Relaxed structures from a DFT study of Mn on Ru's site at the coherent twin boundary on (10-12) in Ru (P63/mmc)

They can include metastable forms and reference structures, such as a clean host or a free molecule. Learned potentials proposed many of the starting structures, and made any amorphous part.

A guest at one site (MnRu263, net moment 2.1 μB), relaxed in r2SCAN:
264
Lattice="8.1128 -6.3332 0 8.1128 6.3332 0 0 0 34.8499" pbc="T T T"
Ru 2.705 -0.406 0.461
Ru 5.408 -0.406 0.463
Ru 8.113 -0.407 0.461
Ru 10.817 -0.406 0.463
Ru 13.521 -0.406 0.461
Ru 8.113 5.929 0.465
Ru 5.409 -4.155 0.98
Ru 8.113 -4.156 0.982
Ru 10.817 -4.155 0.98
Ru 5.409 2.176 0.979
Ru 8.113 2.18 0.983
Ru 10.817 2.176 0.979
Ru 4.059 -2.149 2.016
Ru 6.762 -2.148 2.02
Ru 9.464 -2.148 2.02
Ru 12.167 -2.149 2.016
Ru 6.761 4.186 2.018
Ru 9.465 4.186 2.018
Ru 1.351 0.445 2.56
Ru 4.058 0.445 2.562
Ru 6.76 0.444 2.558
Ru 9.466 0.444 2.558
Ru 12.167 0.445 2.562
Ru 14.874 0.445 2.56
Ru 5.407 -3.871 3.615
Ru 8.113 -3.87 3.619
Ru 10.818 -3.871 3.615
Ru 5.41 2.466 3.619
Ru 8.113 2.461 3.615
Ru 10.816 2.466 3.619
Ru 2.706 -1.282 4.107
Ru 5.411 -1.283 4.117
Ru 8.113 -1.28 4.115
Ru 10.815 -1.283 4.117
Ru 13.52 -1.282 4.107
Ru 8.113 5.052 4.118
Ru 1.347 0.695 5.192
Ru 4.057 0.71 5.19
Ru 6.761 0.707 5.194
Ru 9.465 0.707 5.194
Ru 12.169 0.71 5.19
Ru 14.878 0.695 5.192
Ru 4.056 -3.04 5.717
Ru 6.761 -3.044 5.716
Ru 9.465 -3.044 5.716
Ru 12.17 -3.04 5.717
Ru 6.759 3.286 5.713
Ru 9.466 3.286 5.713
Ru 8.113 -1.057 6.694
Ru 2.703 -1.04 6.686
Ru 5.412 -1.049 6.697
Ru 10.813 -1.049 6.697
Ru 13.523 -1.04 6.686
Ru 8.113 5.271 6.684
Mn 8.113 -4.593 7.323
Ru 2.722 1.7 7.334
Ru 5.398 1.695 7.334
Ru 8.113 1.701 7.338
Ru 10.828 1.695 7.334
Ru 13.504 1.7 7.334
Ru 4.052 -2.749 8.641
Ru 12.173 -2.749 8.641
Ru 4.052 -0.16 8.637
Ru 12.174 -0.16 8.637
Ru 1.349 -0.134 8.62
Ru 6.768 -0.147 8.637
Ru 9.458 -0.147 8.637
Ru 14.877 -0.134 8.62
Ru 6.762 3.59 8.647
Ru 9.464 3.59 8.647
Ru 6.756 -2.723 8.684
Ru 9.47 -2.723 8.684
Ru 2.701 1.702 9.947
Ru 13.524 1.702 9.947
Ru 8.113 -4.659 9.971
Ru 5.408 1.693 9.954
Ru 8.113 1.7 9.952
Ru 10.818 1.693 9.954
Ru 2.696 -1.024 10.584
Ru 5.411 -1.025 10.587
Ru 8.113 -1.029 10.59
Ru 10.814 -1.025 10.587
Ru 13.53 -1.024 10.584
Ru 8.113 5.322 10.575
Ru 4.055 -3.023 11.556
Ru 6.76 -3.023 11.557
Ru 9.466 -3.023 11.557
Ru 12.17 -3.023 11.556
Ru 6.762 3.312 11.552
Ru 9.463 3.312 11.552
Ru 1.354 0.725 12.096
Ru 4.055 0.73 12.087
Ru 6.76 0.73 12.093
Ru 9.466 0.73 12.093
Ru 12.171 0.73 12.087
Ru 14.872 0.725 12.096
Ru 2.704 -1.261 13.163
Ru 5.408 -1.262 13.165
Ru 8.113 -1.262 13.168
Ru 10.817 -1.262 13.165
Ru 13.521 -1.261 13.163
Ru 8.113 5.066 13.166
Ru 5.408 -3.851 13.663
Ru 8.113 -3.852 13.664
Ru 10.818 -3.851 13.663
Ru 5.41 2.48 13.661
Ru 8.113 2.485 13.658
Ru 10.816 2.48 13.661
Ru 1.353 0.462 14.721
Ru 4.057 0.461 14.72
Ru 6.761 0.462 14.721
Ru 9.465 0.462 14.721
Ru 12.169 0.461 14.72
Ru 14.873 0.462 14.721
Ru 4.056 -2.131 15.259
Ru 6.76 -2.132 15.261
Ru 9.466 -2.132 15.261
Ru 12.169 -2.131 15.259
Ru 6.761 4.201 15.26
Ru 9.464 4.201 15.26
Ru 5.409 -4.14 16.298
Ru 8.113 -4.14 16.298
Ru 10.817 -4.14 16.298
Ru 5.409 2.194 16.296
Ru 8.113 2.191 16.3
Ru 10.817 2.194 16.296
Ru 2.704 -0.391 16.816
Ru 5.408 -0.392 16.818
Ru 8.113 -0.389 16.816
Ru 10.817 -0.392 16.818
Ru 13.521 -0.391 16.816
Ru 8.113 5.941 16.818
Ru 4.056 -2.412 17.884
Ru 6.761 -2.412 17.884
Ru 9.465 -2.412 17.884
Ru 12.17 -2.412 17.884
Ru 6.76 3.921 17.884
Ru 9.465 3.921 17.884
Ru 6.761 -4.996 18.403
Ru 9.465 -4.996 18.403
Ru 4.057 1.337 18.403
Ru 6.76 1.336 18.404
Ru 9.465 1.336 18.404
Ru 12.169 1.337 18.403
Ru 2.704 -0.672 19.441
Ru 5.409 -0.671 19.44
Ru 8.113 -0.672 19.442
Ru 10.817 -0.671 19.44
Ru 13.521 -0.672 19.441
Ru 8.113 5.661 19.441
Ru 5.409 -3.265 19.982
Ru 8.113 -3.265 19.981
Ru 10.817 -3.265 19.982
Ru 5.408 3.068 19.981
Ru 8.113 3.068 19.982
Ru 10.817 3.068 19.981
Ru 1.352 1.049 21.039
Ru 4.056 1.049 21.039
Ru 6.761 1.049 21.039
Ru 9.465 1.049 21.039
Ru 12.169 1.049 21.039
Ru 14.873 1.049 21.039
Ru 4.057 -1.541 21.534
Ru 6.761 -1.541 21.534
Ru 9.465 -1.541 21.534
Ru 12.169 -1.541 21.534
Ru 6.761 4.792 21.534
Ru 9.465 4.792 21.534
Ru 5.409 -3.531 22.613
Ru 8.113 -3.531 22.613
Ru 10.817 -3.531 22.613
Ru 5.408 2.802 22.613
Ru 8.113 2.802 22.613
Ru 10.817 2.802 22.613
Ru 8.113 -6.112 23.143
Ru 2.704 0.221 23.144
Ru 5.409 0.221 23.143
Ru 8.113 0.22 23.144
Ru 10.817 0.221 23.143
Ru 13.521 0.221 23.144
Ru 4.056 -1.777 24.114
Ru 6.761 -1.778 24.113
Ru 9.465 -1.778 24.113
Ru 12.169 -1.777 24.114
Ru 6.761 4.556 24.114
Ru 9.465 4.556 24.114
Ru 6.761 -4.509 24.755
Ru 9.465 -4.509 24.755
Ru 4.056 1.824 24.755
Ru 6.761 1.825 24.755
Ru 9.465 1.825 24.755
Ru 12.169 1.824 24.755
Ru 5.409 -2.657 26.064
Ru 8.113 -2.656 26.064
Ru 10.817 -2.657 26.064
Ru 2.704 -0.068 26.064
Ru 5.409 -0.067 26.066
Ru 8.113 -0.067 26.064
Ru 10.817 -0.067 26.066
Ru 13.521 -0.068 26.064
Ru 5.409 3.676 26.064
Ru 8.113 3.676 26.064
Ru 10.817 3.676 26.064
Ru 8.113 6.266 26.066
Ru 6.761 -4.51 27.374
Ru 9.465 -4.51 27.374
Ru 4.056 1.823 27.374
Ru 6.761 1.823 27.374
Ru 9.465 1.823 27.374
Ru 12.169 1.823 27.374
Ru 4.056 -1.784 28.016
Ru 6.761 -1.784 28.016
Ru 9.465 -1.784 28.016
Ru 12.169 -1.784 28.016
Ru 6.761 4.55 28.016
Ru 9.465 4.55 28.016
Ru 8.113 -6.119 28.984
Ru 2.704 0.215 28.984
Ru 5.409 0.214 28.983
Ru 8.113 0.214 28.984
Ru 10.817 0.214 28.983
Ru 13.521 0.215 28.984
Ru 5.409 -3.539 29.516
Ru 8.113 -3.538 29.516
Ru 10.817 -3.539 29.516
Ru 5.409 2.795 29.516
Ru 8.113 2.794 29.515
Ru 10.817 2.795 29.516
Ru 4.056 -1.549 30.595
Ru 6.761 -1.549 30.595
Ru 9.465 -1.549 30.595
Ru 12.169 -1.549 30.595
Ru 6.761 4.784 30.595
Ru 9.465 4.784 30.595
Ru 1.352 1.039 31.089
Ru 4.056 1.039 31.089
Ru 6.761 1.039 31.089
Ru 9.465 1.039 31.089
Ru 12.169 1.039 31.089
Ru 14.873 1.039 31.089
Ru 5.408 -3.275 32.148
Ru 8.113 -3.276 32.147
Ru 10.817 -3.275 32.148
Ru 5.409 3.057 32.146
Ru 8.113 3.057 32.148
Ru 10.817 3.057 32.146
Ru 2.704 -0.683 32.688
Ru 5.409 -0.684 32.688
Ru 8.113 -0.681 32.689
Ru 10.817 -0.684 32.688
Ru 13.522 -0.683 32.688
Ru 8.113 5.65 32.688
Ru 6.761 -5.009 33.725
Ru 9.465 -5.009 33.725
Ru 4.056 1.324 33.725
Ru 6.761 1.324 33.724
Ru 9.465 1.324 33.724
Ru 12.169 1.324 33.725
Ru 4.056 -2.426 34.244
Ru 6.76 -2.426 34.245
Ru 9.465 -2.426 34.245
Ru 12.169 -2.426 34.244
Ru 6.761 3.907 34.244
Ru 9.465 3.907 34.244

A guest at one site (MnRu263, net moment 2 μB), relaxed in r2SCAN:
264
Lattice="8.1128 -6.3332 0 8.1128 6.3332 0 0 0 34.8499" pbc="T T T"
Ru 2.713 -0.398 0.461
Ru 5.404 -0.395 0.459
Mn 8.113 -0.398 0.462
Ru 10.822 -0.395 0.459
Ru 13.513 -0.398 0.461
Ru 8.113 5.937 0.461
Ru 5.408 -4.146 0.979
Ru 8.113 -4.143 0.98
Ru 10.818 -4.146 0.979
Ru 5.412 2.183 0.978
Ru 8.113 2.191 0.99
Ru 10.814 2.183 0.978
Ru 4.057 -2.139 2.016
Ru 6.762 -2.142 2.02
Ru 9.463 -2.142 2.02
Ru 12.168 -2.139 2.016
Ru 6.76 4.198 2.02
Ru 9.465 4.198 2.02
Ru 1.353 0.456 2.557
Ru 4.055 0.456 2.559
Ru 6.765 0.464 2.563
Ru 9.461 0.464 2.563
Ru 12.171 0.456 2.559
Ru 14.873 0.456 2.557
Ru 5.413 -3.854 3.611
Ru 8.113 -3.859 3.616
Ru 10.813 -3.854 3.611
Ru 5.407 2.477 3.616
Ru 8.113 2.467 3.608
Ru 10.819 2.477 3.616
Ru 2.703 -1.272 4.106
Ru 5.409 -1.268 4.109
Ru 8.113 -1.27 4.104
Ru 10.817 -1.268 4.109
Ru 13.522 -1.272 4.106
Ru 8.113 5.065 4.11
Ru 1.353 0.72 5.191
Ru 4.056 0.72 5.188
Ru 6.76 0.72 5.192
Ru 9.466 0.72 5.192
Ru 12.17 0.72 5.188
Ru 14.872 0.72 5.191
Ru 4.058 -3.031 5.72
Ru 6.761 -3.031 5.721
Ru 9.465 -3.031 5.721
Ru 12.168 -3.031 5.72
Ru 6.759 3.301 5.719
Ru 9.466 3.301 5.719
Ru 2.704 -1.033 6.689
Ru 5.408 -1.035 6.688
Ru 8.113 -1.032 6.686
Ru 10.818 -1.035 6.688
Ru 13.522 -1.033 6.689
Ru 8.113 5.294 6.686
Ru 8.113 -4.635 7.332
Ru 2.704 1.695 7.329
Ru 5.407 1.697 7.331
Ru 8.113 1.692 7.326
Ru 10.818 1.697 7.331
Ru 13.522 1.695 7.329
Ru 4.057 -2.748 8.643
Ru 6.76 -2.747 8.64
Ru 9.466 -2.747 8.64
Ru 12.169 -2.748 8.643
Ru 1.351 -0.157 8.64
Ru 4.057 -0.158 8.64
Ru 6.76 -0.158 8.639
Ru 9.466 -0.158 8.639
Ru 12.169 -0.158 8.64
Ru 14.874 -0.157 8.64
Ru 6.76 3.587 8.642
Ru 9.465 3.587 8.642
Ru 8.113 -4.638 9.947
Ru 2.704 1.693 9.95
Ru 5.408 1.694 9.948
Ru 8.113 1.694 9.947
Ru 10.817 1.694 9.948
Ru 13.521 1.693 9.95
Ru 2.704 -1.035 10.59
Ru 5.409 -1.035 10.59
Ru 8.113 -1.035 10.59
Ru 10.817 -1.035 10.59
Ru 13.522 -1.035 10.59
Ru 8.113 5.298 10.59
Ru 4.056 -3.033 11.559
Ru 6.76 -3.033 11.559
Ru 9.465 -3.033 11.559
Ru 12.169 -3.033 11.559
Ru 6.761 3.3 11.558
Ru 9.465 3.3 11.558
Ru 1.352 0.719 12.091
Ru 4.056 0.719 12.091
Ru 6.761 0.719 12.09
Ru 9.465 0.719 12.09
Ru 12.169 0.719 12.091
Ru 14.874 0.719 12.091
Ru 2.704 -1.271 13.169
Ru 5.409 -1.271 13.169
Ru 8.113 -1.271 13.169
Ru 10.817 -1.271 13.169
Ru 13.521 -1.271 13.169
Ru 8.113 5.062 13.169
Ru 5.408 -3.86 13.664
Ru 8.113 -3.86 13.663
Ru 10.817 -3.86 13.664
Ru 5.409 2.473 13.663
Ru 8.113 2.473 13.664
Ru 10.817 2.473 13.663
Ru 1.352 0.454 14.721
Ru 4.056 0.454 14.721
Ru 6.761 0.454 14.721
Ru 9.465 0.454 14.721
Ru 12.169 0.454 14.721
Ru 14.874 0.454 14.721
Ru 4.056 -2.139 15.262
Ru 6.761 -2.139 15.262
Ru 9.465 -2.139 15.262
Ru 12.169 -2.139 15.262
Ru 6.761 4.195 15.262
Ru 9.465 4.195 15.262
Ru 5.409 -4.147 16.299
Ru 8.113 -4.147 16.299
Ru 10.817 -4.147 16.299
Ru 5.409 2.186 16.299
Ru 8.113 2.186 16.299
Ru 10.817 2.186 16.299
Ru 2.704 -0.398 16.819
Ru 5.409 -0.398 16.818
Ru 8.113 -0.398 16.819
Ru 10.817 -0.398 16.818
Ru 13.521 -0.398 16.819
Ru 8.113 5.935 16.818
Ru 4.056 -2.418 17.885
Ru 6.761 -2.418 17.885
Ru 9.465 -2.418 17.885
Ru 12.169 -2.418 17.885
Ru 6.761 3.915 17.885
Ru 9.465 3.915 17.885
Ru 6.761 -5.002 18.405
Ru 9.465 -5.002 18.405
Ru 4.056 1.331 18.405
Ru 6.761 1.331 18.405
Ru 9.465 1.331 18.405
Ru 12.169 1.331 18.405
Ru 2.704 -0.677 19.442
Ru 5.409 -0.677 19.442
Ru 8.113 -0.677 19.442
Ru 10.817 -0.677 19.442
Ru 13.521 -0.677 19.442
Ru 8.113 5.656 19.442
Ru 5.409 -3.27 19.983
Ru 8.113 -3.27 19.983
Ru 10.817 -3.27 19.983
Ru 5.409 3.063 19.983
Ru 8.113 3.063 19.983
Ru 10.817 3.063 19.983
Ru 1.352 1.044 21.04
Ru 4.056 1.044 21.04
Ru 6.761 1.044 21.04
Ru 9.465 1.044 21.04
Ru 12.169 1.044 21.04
Ru 14.874 1.044 21.04
Ru 4.056 -1.545 21.535
Ru 6.761 -1.545 21.535
Ru 9.465 -1.545 21.535
Ru 12.169 -1.545 21.535
Ru 6.761 4.789 21.535
Ru 9.465 4.789 21.535
Ru 5.409 -3.535 22.614
Ru 8.113 -3.534 22.613
Ru 10.817 -3.535 22.614
Ru 5.408 2.799 22.613
Ru 8.113 2.799 22.613
Ru 10.817 2.799 22.613
Ru 8.113 -6.116 23.146
Ru 2.704 0.217 23.145
Ru 5.409 0.217 23.145
Ru 8.113 0.217 23.145
Ru 10.817 0.217 23.145
Ru 13.521 0.217 23.145
Ru 4.057 -1.781 24.114
Ru 6.761 -1.781 24.114
Ru 9.465 -1.781 24.114
Ru 12.169 -1.781 24.114
Ru 6.761 4.552 24.114
Ru 9.465 4.552 24.114
Ru 6.76 -4.51 24.755
Ru 9.466 -4.51 24.755
Ru 4.056 1.824 24.755
Ru 6.76 1.823 24.755
Ru 9.465 1.823 24.755
Ru 12.169 1.824 24.755
Ru 5.409 -2.657 26.065
Ru 8.113 -2.658 26.065
Ru 10.817 -2.657 26.065
Ru 2.704 -0.067 26.067
Ru 5.409 -0.068 26.064
Ru 8.113 -0.068 26.065
Ru 10.817 -0.068 26.064
Ru 13.522 -0.067 26.067
Ru 5.408 3.676 26.065
Ru 8.113 3.676 26.065
Ru 10.817 3.676 26.065
Ru 8.113 6.265 26.058
Ru 6.761 -4.513 27.373
Ru 9.465 -4.513 27.373
Ru 4.056 1.824 27.375
Ru 6.761 1.823 27.374
Ru 9.465 1.823 27.374
Ru 12.17 1.824 27.375
Ru 4.056 -1.783 28.017
Ru 6.761 -1.781 28.015
Ru 9.464 -1.781 28.015
Ru 12.169 -1.783 28.017
Ru 6.761 4.552 28.014
Ru 9.465 4.552 28.014
Ru 8.113 -6.113 28.991
Ru 2.703 0.215 28.982
Ru 5.408 0.217 28.984
Ru 8.113 0.218 28.984
Ru 10.818 0.217 28.984
Ru 13.523 0.215 28.982
Ru 5.409 -3.533 29.52
Ru 8.113 -3.535 29.515
Ru 10.817 -3.533 29.52
Ru 5.408 2.798 29.517
Ru 8.113 2.799 29.516
Ru 10.817 2.798 29.517
Ru 4.057 -1.545 30.597
Ru 6.759 -1.547 30.593
Ru 9.466 -1.547 30.593
Ru 12.169 -1.545 30.597
Ru 6.761 4.788 30.593
Ru 9.465 4.788 30.593
Ru 1.353 1.044 31.089
Ru 4.056 1.043 31.088
Ru 6.762 1.043 31.088
Ru 9.464 1.043 31.088
Ru 12.17 1.043 31.088
Ru 14.873 1.044 31.089
Ru 5.407 -3.271 32.143
Ru 10.819 -3.271 32.143
Ru 8.113 3.062 32.148
Ru 8.113 -3.264 32.154
Ru 5.413 3.058 32.15
Ru 10.813 3.058 32.15
Ru 2.705 -0.679 32.687
Ru 5.411 -0.676 32.691
Ru 8.113 -0.687 32.682
Ru 10.814 -0.676 32.691
Ru 13.521 -0.679 32.687
Ru 8.113 5.658 32.689
Ru 6.763 -5.005 33.725
Ru 9.463 -5.005 33.725
Ru 4.056 1.331 33.725
Ru 6.757 1.331 33.724
Ru 9.469 1.331 33.724
Ru 12.169 1.331 33.725
Ru 4.057 -2.419 34.243
Ru 6.764 -2.421 34.235
Ru 9.461 -2.421 34.235
Ru 12.169 -2.419 34.243
Ru 6.761 3.917 34.245
Ru 9.465 3.917 34.245
